Relaxed surfaces of CoNiSn3 (Pnma)

Miller indices refer to the conventional cell with roughly a = 12.5 Å, b = 4.1 Å, c = 7.1 Å. A slab's termination, or an adsorbate's site, needn't be the most stable one. Unless it was free, the lattice is the bulk crystal's, which may come from another functional.

A (100) slab with NH3 added as an adsorbate (Co8H3NNi8Sn24), relaxed in r2SCAN with the first 28 atoms held:
44
Lattice="4.1302 7.1363 0 -4.1302 7.1363 0 0 0 25.0304" pbc="T T F"
Sn 1.033 2.942 5.998
Sn -1.033 6.607 5.986
Sn 3.098 6.607 5.986
Sn 1.033 10.078 5.998
Ni -1.033 4.182 6.906
Co -3.098 7.729 6.913
Co 1.033 7.729 6.913
Ni -1.033 11.318 6.906
Sn -3.098 5.357 8.127
Sn 1.033 5.357 8.127
Sn -1.033 1.787 8.155
Sn -1.033 8.923 8.155
Co -1.033 4.158 9.389
Ni -3.098 7.737 9.39
Ni 1.033 7.737 9.39
Co -1.033 11.295 9.389
Sn 1.033 3.01 10.367
Sn -1.033 6.518 10.372
Sn 3.098 6.518 10.372
Sn 1.033 10.146 10.367
Sn -1.033 4.126 12.163
Sn -3.098 7.755 12.158
Sn 1.033 7.755 12.158
Sn -1.033 11.262 12.163
Co 1.033 2.978 13.142
Ni -1.033 6.536 13.14
Ni 3.098 6.536 13.14
Co 1.033 10.114 13.142
Sn -1.033 1.784 14.411
Sn -3.089 5.356 14.371
Sn 1.025 5.356 14.371
Sn -1.032 8.912 14.402
Ni 1.034 2.958 15.637
Co -1.032 6.547 15.636
Co 3.098 6.549 15.63
Ni 1.033 10.094 15.638
Sn -1.032 4.191 16.538
Sn -3.103 7.67 16.552
Sn 1.039 7.669 16.552
Sn -1.031 11.329 16.56
N -1.095 11.211 19.045
H -1.056 10.239 19.327
H 2.169 4.479 19.379
H -0.315 11.709 19.458
